Relaxed crystal structures

AcScO3 (Pnma), relaxed in r2SCAN:
{"group": "Pnma", "cell": {"a": 5.832, "b": 8.213, "c": 5.809}, "sites": [["Ac", "4c", 0.0303, 0.25, 0.4932], ["Sc", "4a", 0, 0, 0], ["O", "4c", 0.4807, 0.25, 0.5783], ["O", "8d", 0.2153, 0.542, 0.7161]]}

CaZrO3 (Pnma), relaxed in PBEsol:
{"group": "Pnma", "cell": {"a": 5.746, "b": 7.974, "c": 5.552}, "sites": [["Ca", "4c", 0.052, 0.25, 0.4861], ["Zr", "4a", 0, 0, 0], ["O", "4c", 0.4577, 0.25, 0.609], ["O", "8d", 0.1999, 0.558, 0.6973]]}

MgThO3 (Pnma), relaxed in r2SCAN:
{"group": "Pnma", "cell": {"a": 5.773, "b": 7.813, "c": 5.455}, "sites": [["Th", "4c", 0.0668, 0.25, 0.483], ["Mg", "4a", 0, 0, 0], ["O", "4c", 0.458, 0.25, 0.6139], ["O", "8d", 0.1914, 0.5591, 0.6914]]}

BaZrO3 (Imma), relaxed in r2SCAN:
{"group": "Imma", "cell": {"a": 5.946, "b": 8.408, "c": 5.947}, "sites": [["Ba", "4e", 0, 0.25, 0.5], ["Zr", "4a", 0, 0, 0], ["O", "4e", 0, 0.25, 0.0097], ["O", "8g", 0.25, 0.5049, 0.25]]}
